Relaxed point defects in RhCo4 (P21/m)

Each is one defect in a periodic cell, named by the atoms that it adds and removes. Nearby atoms may have rearranged, and its site needn't be the most stable one. Unless it was free, the lattice is the bulk crystal's, which may come from another functional.

One Co vacancy (Co55Rh14, net moment 113.7 μB), relaxed in r2SCAN:
69
Lattice="8.8221 -4.0895 0.0029 -6.6148 -4.0895 6.3412 -6.6184 -4.0895 -6.3456" pbc="T T T"
Rh 1.62 -7.147 -5.176
Rh -2.899 -7.161 -5.056
Co -5.781 -5.098 -5.001
Co -1.402 -5.1 -5.036
Co -5.11 -7.133 -3.761
Co -0.64 -7.136 -3.8
Co -8.094 -5.085 -3.832
Co -3.668 -5.112 -3.797
Co 0.734 -5.123 -3.816
Co 3.684 -7.151 -3.698
Co -1.503 -9.176 -2.602
Co 1.5 -7.169 -2.556
Co -5.914 -5.144 -2.571
Co -1.503 -5.134 -2.585
Co 2.904 -5.075 -2.575
Co -7.328 -7.161 -2.532
Co -2.948 -7.224 -2.502
Co -2.896 -3.065 -2.519
Co -9.71 -7.161 -1.298
Co -5.188 -7.234 -1.307
Co -0.807 -7.166 -1.331
Co 3.613 -7.147 -1.313
Rh -8.134 -5.125 -1.285
Rh -3.719 -5.113 -1.271
Rh 0.697 -5.113 -1.278
Rh 5.117 -5.106 -1.265
Co -0.767 -2.996 -1.323
Rh -3.666 -9.33 -1.173
Co -10.309 -9.219 0.001
Co -5.913 -9.195 -0.005
Co -1.496 -9.201 -0.006
Co 1.491 -7.166 -0.01
Co -7.339 -7.144 0.007
Co -2.927 -7.102 0.009
Co -5.912 -5.127 -0.019
Co -1.497 -5.097 -0.018
Co 2.914 -5.111 -0.008
Co -2.903 -3.073 0.006
Co 1.504 -3.115 0.014
Co 5.91 -3.068 0.016
Co -1.5 -1.022 -0.005
Rh -9.598 -7.157 1.233
Co -3.582 -9.196 1.332
Rh -5.124 -7.157 1.278
Rh -0.719 -7.165 1.251
Rh 3.704 -7.173 1.253
Co -8.019 -5.125 1.311
Co -3.607 -5.107 1.323
Co 0.801 -5.121 1.313
Co 5.207 -5.132 1.32
Rh -0.688 -3.051 1.269
Co -1.472 -9.212 2.544
Co -7.37 -7.194 2.548
Co -1.486 -5.105 2.52
Co -2.923 -7.17 2.593
Co 1.484 -7.166 2.555
Co -5.918 -5.117 2.553
Co 2.909 -5.127 2.55
Co -2.903 -3.047 2.589
Co 3.681 -7.156 3.763
Co -5.169 -7.087 3.837
Co -0.758 -7.136 3.797
Co -8.1 -5.119 3.756
Co -3.706 -5.126 3.752
Co 0.721 -5.1 3.753
Co 1.333 -7.15 4.951
Co -3.016 -7.143 5.044
Rh -1.501 -5.1 5.071
Rh -5.866 -4.975 5.179

One Rh vacancy (Co56Rh13, net moment 114.3 μB), relaxed in r2SCAN:
69
Lattice="8.8221 -4.0895 0.0029 -6.6148 -4.0895 6.3412 -6.6184 -4.0895 -6.3456" pbc="T T T"
Rh -2.91 -7.175 -5.073
Rh 1.534 -7.15 -5.08
Co -5.808 -5.137 -5.023
Co -1.446 -5.05 -5.025
Co -3.663 -5.047 -3.854
Co -5.109 -7.124 -3.755
Co -0.699 -7.137 -3.77
Co 3.759 -7.148 -3.774
Co -8.106 -5.104 -3.821
Co 0.71 -5.111 -3.813
Co -1.493 -9.194 -2.593
Co -5.915 -5.104 -2.6
Co -1.503 -5.148 -2.583
Co 2.907 -5.107 -2.59
Co -2.917 -3.069 -2.623
Co -7.336 -7.152 -2.527
Co -2.944 -7.157 -2.537
Co 1.479 -7.146 -2.529
Rh -3.694 -9.212 -1.251
Co -9.632 -7.159 -1.277
Co -5.23 -7.162 -1.308
Co -0.82 -7.186 -1.309
Co 3.61 -7.156 -1.334
Rh -8.122 -5.115 -1.269
Rh -3.711 -5.108 -1.281
Rh 0.696 -5.108 -1.259
Rh 5.118 -5.116 -1.279
Co -0.814 -3.056 -1.333
Co -1.466 -9.254 0.029
Co -5.914 -9.197 -0.005
Co -10.281 -9.15 0.022
Co -2.922 -7.165 0.008
Co 1.486 -7.169 0.018
Co -5.92 -5.112 -0.017
Co -1.5 -5.109 -0.012
Co 2.915 -5.128 -0.008
Co -2.914 -3.067 -0.002
Co 1.505 -3.053 0.004
Co 5.911 -3.06 0.026
Co -1.494 -1.014 -0.008
Co -2.831 -11.243 0.063
Co -7.412 -7.158 0.06
Co -3.605 -9.163 1.322
Rh 3.711 -7.168 1.265
Rh -5.145 -7.142 1.264
Rh -0.71 -7.143 1.267
Co -8.059 -5.176 1.318
Co -3.607 -5.123 1.313
Co 0.808 -5.104 1.324
Co 5.214 -5.124 1.311
Rh -0.706 -3.073 1.262
Co -1.455 -9.263 2.492
Co -5.911 -5.109 2.538
Co -1.484 -5.107 2.531
Co 2.924 -5.132 2.536
Co -7.387 -7.161 2.555
Co -2.918 -7.181 2.583
Co 1.496 -7.185 2.577
Co -2.91 -3.069 2.591
Co -5.144 -7.152 3.808
Co -0.73 -7.169 3.807
Co 3.705 -7.159 3.823
Co -8.109 -5.091 3.765
Co -3.698 -5.123 3.752
Co 0.719 -5.109 3.753
Co -3.02 -7.143 5.038
Co 1.392 -7.142 5.02
Rh -5.9 -5.096 5.094
Rh -1.495 -5.118 5.076
